Relaxed structures: RhGe on InAlAs2(110)

The contact is strained to fit the semiconductor's face, in one or more orientations, and the learned potential PET-MAD chose the terminations. DFT then relaxed each cell, with the semiconductor's middle held.

A periodic cell with two interfaces (Al28As54Ge40In24Rh51), relaxed in r2SCAN:
197
Lattice="0 5.9013 0 -16.6225 0 0 6.6524 2.6149 40.4864" pbc="T T T"
As -14.545 1.348 1.039
As -10.389 1.348 1.039
As -6.233 1.348 1.039
As -2.078 1.348 1.039
Al -12.467 5.901 1.039
Al -8.311 5.901 1.039
Al -4.156 5.901 1.039
Al 0 5.901 1.039
In -14.545 2.951 3.117
In -10.389 2.951 3.117
In -6.233 2.951 3.117
In -2.078 2.951 3.117
As -12.467 4.554 3.117
As -8.311 4.554 3.117
As -4.156 4.554 3.117
As 0 4.554 3.117
As -14.545 1.348 5.194
As -10.389 1.348 5.194
As -6.233 1.348 5.194
As -2.078 1.348 5.194
Al -12.467 5.901 5.194
Al -8.311 5.901 5.194
Al -4.156 5.901 5.194
Al 0 5.901 5.194
As -12.456 4.517 7.215
As -0.014 4.52 7.223
In -14.545 2.941 7.299
In -10.376 2.923 7.301
In -2.092 2.924 7.308
In -6.234 2.955 7.28
As -8.313 4.539 7.279
As -4.154 4.546 7.273
Al -12.483 5.877 9.249
Al 0.01 5.903 9.244
As -6.247 1.286 9.335
As -14.544 1.305 9.359
As -10.392 1.29 9.376
As -2.074 1.32 9.405
Al -8.329 5.855 9.374
Al -4.144 5.879 9.357
As -12.479 4.404 11.159
As 0.045 4.461 11.176
As -4.243 4.501 11.399
In -6.246 2.655 11.529
In -14.552 2.793 11.538
In -10.416 2.809 11.524
In -2.004 2.874 11.548
As -8.241 4.567 11.507
Rh -6.203 4.813 13.16
Al -12.822 4.949 13.508
As -12.876 1.469 13.625
Al -3.197 4.828 13.613
Al 0.31 4.899 13.558
As -2.967 1.379 13.71
As 0.364 1.622 13.69
Al -9.411 4.811 13.68
As -9.531 1.596 13.819
As -6.204 1.214 13.865
Rh -1.547 3.141 14.51
Rh 2.22 3.181 14.491
Rh -11.346 3.182 14.585
Rh -7.622 2.966 14.732
Rh -4.63 2.991 14.787
Rh 1.976 6.089 15.147
Rh -11.105 6.059 15.208
Rh -1.271 6.056 15.227
Rh -7.891 5.935 15.305
Rh -4.602 5.96 15.356
Ge 0.387 4.227 16.068
Ge -12.928 4.337 16.142
Ge -9.59 4.193 16.192
Ge -6.227 4.316 16.23
Ge -2.893 4.262 16.254
Ge 2.082 1.918 16.909
Ge -11.232 1.886 16.997
Ge -7.892 1.909 17.049
Ge -1.268 1.881 17.027
Ge -4.572 1.903 17.081
Rh -9.538 6.037 17.827
Rh 0.441 6.044 17.774
Rh -12.911 6.085 17.786
Rh -6.239 6.074 17.917
Rh -2.951 6.058 17.863
Rh -12.912 3.128 18.349
Rh 0.45 3.1 18.3
Rh -9.602 3.082 18.386
Rh -6.227 3.123 18.436
Rh -2.912 3.106 18.437
Ge -11.246 4.948 19.268
Ge -7.924 4.908 19.316
Ge -4.573 4.931 19.349
Ge -1.217 4.947 19.254
Ge 2.07 4.934 19.267
Ge -12.893 1.328 20.103
Ge 0.448 1.297 20.067
Ge -9.584 7.167 20.144
Ge -6.254 1.317 20.184
Ge -2.91 7.192 20.192
Rh -11.228 3.098 20.924
Rh -1.164 3.097 20.915
Rh 2.045 3.104 20.934
Rh -7.964 3.079 20.965
Rh -4.575 3.091 20.971
Rh -11.28 6.047 21.588
Rh -7.906 6.031 21.616
Rh -4.616 6.041 21.627
Rh -1.175 6.051 21.56
Rh 2.095 6.05 21.583
Ge -2.87 4.253 22.346
Ge -12.895 4.22 22.402
Ge -6.261 4.218 22.422
Ge -9.604 4.272 22.409
Ge 0.433 4.279 22.422
Ge -11.221 1.991 23.237
Ge -1.221 1.974 23.202
Ge -7.909 1.966 23.263
Ge -4.599 2.001 23.271
Ge 2.068 1.971 23.269
Rh 3.783 6.046 24.147
Rh -2.891 6.078 24.083
Rh -6.272 6.031 24.178
Rh -9.591 6.068 24.166
Rh 0.394 6.093 24.159
Rh -2.857 3.124 24.649
Rh -9.552 3.126 24.725
Rh -6.278 3.07 24.738
Rh 0.376 3.146 24.713
Rh 3.742 3.087 24.702
Ge -4.561 4.813 25.463
Ge -1.27 4.897 25.496
Ge 2.075 4.885 25.497
Ge -11.229 4.814 25.557
Ge -7.911 4.846 25.577
Ge -2.922 7.229 26.269
Ge -6.214 7.126 26.408
Ge 3.746 7.132 26.357
Ge -9.523 7.284 26.363
Ge 0.343 7.368 26.479
Rh -11.35 3.039 27.337
Rh -7.777 3.071 27.337
Rh -4.561 3.076 27.269
Rh -1.394 3.116 27.257
Rh 2.167 3.077 27.278
Rh -1.278 5.949 27.764
Rh 1.824 5.953 27.783
Rh -11.055 6.04 27.889
Rh -8.036 6.056 27.942
Rh -4.328 6.051 27.9
As 0.381 4.112 28.604
As 3.755 4.519 28.723
As -6.201 4.484 28.821
As -9.523 4.323 28.873
As -2.971 4.311 28.893
Al -6.119 7.725 28.927
Al 3.586 7.672 28.884
Al -9.599 1.893 28.996
Al -2.766 7.728 28.953
In 0.413 5.555 30.905
In -7.876 5.47 31.015
As -1.71 7.17 31.139
As 2.553 7.175 31.103
In -3.783 5.546 31.234
In 4.569 5.469 31.177
As -9.957 7.087 31.305
As -5.856 7.158 31.296
As 0.426 4.014 33.119
Al -1.636 2.62 33.205
Al 2.484 2.61 33.196
As -3.748 3.908 33.248
As 4.584 3.899 33.244
As -7.898 3.973 33.189
Al -9.942 2.615 33.258
Al -5.852 2.641 33.276
In -7.892 5.565 35.292
In -3.737 5.565 35.292
In 0.419 5.565 35.292
In 4.575 5.565 35.292
As -9.97 7.168 35.292
As -5.814 7.168 35.292
As -1.659 7.168 35.292
As 2.497 7.168 35.292
Al -9.97 2.615 37.37
Al -5.814 2.615 37.37
Al -1.659 2.615 37.37
Al 2.497 2.615 37.37
As -7.892 3.963 37.37
As -3.737 3.963 37.37
As 0.419 3.963 37.37
As 4.575 3.963 37.37
In -7.892 5.565 39.447
In -3.737 5.565 39.447
In 0.419 5.565 39.447
In 4.575 5.565 39.447
As -9.97 7.168 39.447
As -5.814 7.168 39.447
As -1.659 7.168 39.447
As 2.497 7.168 39.447

A periodic cell with two interfaces (Al22As39Ge40In18Rh48), relaxed in r2SCAN:
167
Lattice="0 5.9013 0 -12.4669 0 0 1.026 -0.5013 44.1974" pbc="T T T"
Al -8.311 0 1.039
Al -4.156 0 1.039
Al 0 0 1.039
As -10.389 1.348 1.039
As -6.233 1.348 1.039
As -2.078 1.348 1.039
In -10.389 2.951 3.117
In -6.233 2.951 3.117
In -2.078 2.951 3.117
As -8.311 4.554 3.117
As -4.156 4.554 3.117
As 0 4.554 3.117
Al -8.311 0 5.194
Al -4.156 0 5.194
Al 0 0 5.194
As -10.389 1.348 5.194
As -6.233 1.348 5.194
As -2.078 1.348 5.194
As -8.295 4.511 7.206
As -0.016 4.511 7.206
In -10.389 2.943 7.286
In -6.213 2.923 7.32
In -2.098 2.923 7.321
As -4.155 4.545 7.267
Al -8.296 -0.014 9.228
Al -0.014 -0.013 9.228
As -10.388 1.271 9.316
Al -4.156 -0.037 9.364
As -6.233 1.315 9.41
As -2.078 1.314 9.41
As -8.244 4.426 11.161
As -0.066 4.425 11.158
In -10.388 2.893 11.368
As -4.157 4.471 11.433
In -6.278 2.64 11.739
In -2.035 2.641 11.737
As -4.158 1.279 13.03
As -12.156 1.432 13.288
As -8.62 1.433 13.29
Al -12.014 4.782 13.533
Al -8.765 4.785 13.536
Al -5.613 4.902 13.671
Al -2.704 4.9 13.667
Rh -10.388 2.962 14.426
Rh -7.218 3.057 14.54
Rh -1.098 3.055 14.534
Rh -4.159 3.078 14.746
Rh -10.394 0.127 15.093
Rh -7.285 0.144 15.203
Rh -1.031 0.144 15.194
Rh -4.156 0.175 15.318
Ge -11.943 1.927 16.153
Ge -8.839 1.927 16.157
Ge -5.753 1.916 16.205
Ge -2.561 1.917 16.2
Ge -1.045 4.235 16.844
Ge -10.393 4.25 16.795
Ge -7.27 4.234 16.854
Ge -4.156 4.225 16.972
Rh -11.929 0.11 17.832
Rh -8.861 0.109 17.834
Rh -5.735 0.11 17.869
Rh -2.572 0.11 17.865
Rh -11.924 3.078 18.415
Rh -8.868 3.078 18.42
Rh -5.755 3.07 18.486
Rh -2.55 3.07 18.481
Ge -10.395 1.271 19.407
Ge -7.298 1.266 19.405
Ge -4.154 1.274 19.399
Ge -1.018 1.269 19.411
Ge -11.949 4.881 20.131
Ge -8.843 4.882 20.137
Ge -5.72 4.893 20.168
Ge -2.584 4.893 20.16
Rh -10.405 3.086 21.088
Rh -7.3 3.085 21.088
Rh -4.142 3.084 21.091
Rh -1.016 3.082 21.1
Rh -10.403 0.136 21.718
Rh -7.298 0.137 21.72
Rh -4.143 0.135 21.723
Rh -1.018 0.133 21.725
Ge -5.718 1.94 22.634
Ge -8.845 1.943 22.652
Ge -2.587 1.929 22.663
Ge 0.52 1.932 22.68
Ge -10.41 4.223 23.405
Ge -7.277 4.224 23.399
Ge -4.138 4.219 23.401
Ge -1.038 4.213 23.406
Rh -8.866 0.121 24.331
Rh -5.69 0.123 24.322
Rh -2.566 0.123 24.368
Rh 0.493 0.122 24.377
Rh -5.712 3.069 24.945
Rh -8.837 3.069 24.953
Rh -2.59 3.074 24.981
Rh 0.511 3.074 24.988
Ge -7.273 1.244 25.875
Ge -10.396 1.27 25.911
Ge -4.151 1.269 25.899
Ge -1.041 1.275 25.977
Ge -8.84 4.887 26.628
Ge -5.708 4.887 26.621
Ge -2.559 4.877 26.688
Ge 0.478 4.877 26.695
Rh -10.393 3.086 27.598
Rh -7.273 3.063 27.551
Rh -4.154 3.085 27.591
Rh -1.041 3.057 27.664
Rh -10.394 0.134 28.202
Rh -7.271 0.105 28.2
Rh -4.153 0.133 28.195
Rh -1.043 0.088 28.347
Ge -8.8 1.869 29.114
Ge -5.744 1.87 29.112
Ge -2.619 1.912 29.164
Ge 0.536 1.912 29.166
Ge -7.273 4.167 29.828
Ge -10.346 4.256 29.845
Ge -4.203 4.257 29.84
Ge -1.042 4.297 30.264
Rh -11.742 0.143 30.94
Rh -8.741 0.078 30.884
Rh -5.808 0.078 30.884
Rh -2.809 0.144 30.94
Rh -11.716 2.947 31.424
Rh -2.834 2.948 31.421
Rh -8.843 3.068 31.395
Rh -5.705 3.068 31.394
As -1.042 1.317 32.198
Al -7.274 4.723 32.519
As -10.063 1.323 32.596
As -4.485 1.323 32.596
Al -10.386 4.724 32.622
Al -4.165 4.724 32.622
In -1.044 2.443 34.627
As -11.41 4.108 34.824
As -3.146 4.108 34.825
As -7.278 3.977 34.896
In -9.424 2.421 34.992
In -5.132 2.421 34.992
As -1.048 0.911 36.835
Al -11.472 5.402 36.925
Al -7.281 5.353 36.94
Al -3.09 5.403 36.925
As -9.354 0.771 36.972
As -5.208 0.771 36.972
In -9.363 2.449 39.003
In -5.207 2.449 39.003
In -1.052 2.449 39.003
As -11.441 4.052 39.003
As -7.285 4.052 39.003
As -3.13 4.052 39.003
As -9.363 0.846 41.081
As -5.207 0.846 41.081
As -1.052 0.846 41.081
Al -11.441 5.4 41.081
Al -7.285 5.4 41.081
Al -3.13 5.4 41.081
In -9.363 2.449 43.159
In -5.207 2.449 43.159
In -1.052 2.449 43.159
As -11.441 4.052 43.159
As -7.285 4.052 43.159
As -3.13 4.052 43.159

A periodic cell with two interfaces (Al18As35Ge32In18Rh34), relaxed in r2SCAN:
137
Lattice="0 5.9013 0 -12.4669 0 0 1.9875 -0.3824 38.0254" pbc="T T T"
Al -8.311 0 1.039
Al -4.156 0 1.039
Al 0 0 1.039
As -10.389 1.348 1.039
As -6.233 1.348 1.039
As -2.078 1.348 1.039
In -10.389 2.951 3.117
In -6.233 2.951 3.117
In -2.078 2.951 3.117
As -8.311 4.554 3.117
As -4.156 4.554 3.117
As 0 4.554 3.117
Al -8.311 0 5.195
Al -4.156 0 5.195
Al 0 0 5.195
As -10.389 1.348 5.195
As -6.233 1.348 5.195
As -2.078 1.348 5.195
In -2.097 2.988 7.245
As 0.011 4.523 7.249
In -10.38 2.932 7.275
In -6.231 2.949 7.293
As -8.316 4.54 7.253
As -4.168 4.582 7.341
Al -0.068 0.009 9.28
As -10.42 1.301 9.322
As -6.255 1.284 9.349
As -2.061 1.419 9.322
Al -8.339 -0.085 9.363
Al -4.114 0.063 9.449
As -8.451 4.271 11.313
In -10.769 2.799 11.465
In -6.342 2.615 11.592
As 0.089 4.98 11.606
In -1.359 2.284 11.765
As -4.072 5.406 11.952
Ge -1.852 5.22 13.197
Rh 0.496 0.985 13.373
Ge -3.402 2.098 13.408
Rh -5.63 0.823 13.503
Ge -7.459 5.012 13.464
Rh -5.103 3.874 13.594
Ge -9.835 1.977 13.884
Ge -10.581 5.45 14.932
Ge -0.324 2.636 15.012
Rh -8.155 0.796 15.125
Ge -6.55 2.609 15.087
Rh -2.541 3.778 15.125
Rh -1.979 0.78 15.179
Rh -8.842 3.757 15.185
Ge -4.223 5.618 15.214
Rh 0.551 0.847 16.588
Rh -11.343 3.787 16.672
Rh -5.089 3.807 16.711
Rh -5.685 0.863 16.788
Ge -9.685 1.928 16.8
Ge -3.415 2 16.769
Ge -7.346 4.933 16.81
Ge -1.081 4.911 16.762
Rh -8.195 0.818 18.382
Rh -1.936 0.821 18.378
Ge -0.235 2.608 18.381
Ge -6.554 2.667 18.408
Rh -8.857 3.763 18.369
Rh -2.547 3.782 18.386
Ge -10.539 5.62 18.382
Ge -4.228 5.605 18.424
Ge -3.404 1.97 20.046
Rh -5.077 3.796 20.03
Ge -7.399 4.917 20.049
Rh -5.706 0.845 20.061
Rh 0.555 0.835 20.144
Ge -9.636 1.93 20.067
Rh -11.304 3.781 20.056
Ge -1.083 4.897 20.05
Ge -4.204 5.606 21.64
Rh -1.954 0.816 21.691
Ge -6.542 2.661 21.668
Rh -8.808 3.754 21.735
Rh -2.552 3.768 21.662
Rh -8.206 0.804 21.77
Ge -0.274 2.667 21.751
Ge -10.513 5.557 21.773
Rh -5.681 0.903 23.273
Rh -5.036 3.846 23.279
Ge -9.68 1.915 23.365
Ge -3.298 2.035 23.377
Ge -7.333 4.929 23.355
Ge -1.191 4.946 23.419
Rh 0.503 0.839 23.476
Rh 1.134 3.745 23.468
Ge -6.603 2.735 24.888
Ge -10.421 5.526 24.949
Ge -4.163 5.595 24.851
Rh -8.145 0.731 25.018
Rh -8.784 3.676 25.004
Ge -0.346 2.658 25.133
Rh -2.567 3.831 25.109
Rh -1.944 0.837 25.21
Rh -4.525 2.032 25.691
Rh 0.698 0.779 26.603
Rh 1.251 3.763 26.615
As -9.512 1.986 26.748
As -6.062 0.517 26.814
Al -1.066 4.939 26.767
Al -8.232 4.904 27.035
Al -4.615 3.963 27.226
In -2.957 1.421 27.797
As -10.384 5.33 28.26
In -0.125 2.477 28.542
In -7.683 1.801 28.686
As -2.493 4.225 28.678
As -6.56 4.104 28.772
As -4.264 1.097 30.519
Al -10.568 -0.303 30.751
As -0.193 1.01 30.757
Al -6.231 5.487 30.791
Al -2.316 5.54 30.793
As -8.381 0.813 30.941
In -8.402 2.568 32.831
In -4.246 2.568 32.831
In -0.09 2.568 32.831
As -10.479 4.171 32.831
As -6.324 4.171 32.831
As -2.168 4.171 32.831
As -8.402 0.965 34.909
As -4.246 0.965 34.909
As -0.09 0.965 34.909
Al -10.479 5.519 34.909
Al -6.324 5.519 34.909
Al -2.168 5.519 34.909
In -8.402 2.568 36.986
In -4.246 2.568 36.986
In -0.09 2.568 36.986
As -10.479 4.171 36.986
As -6.324 4.171 36.986
As -2.168 4.171 36.986
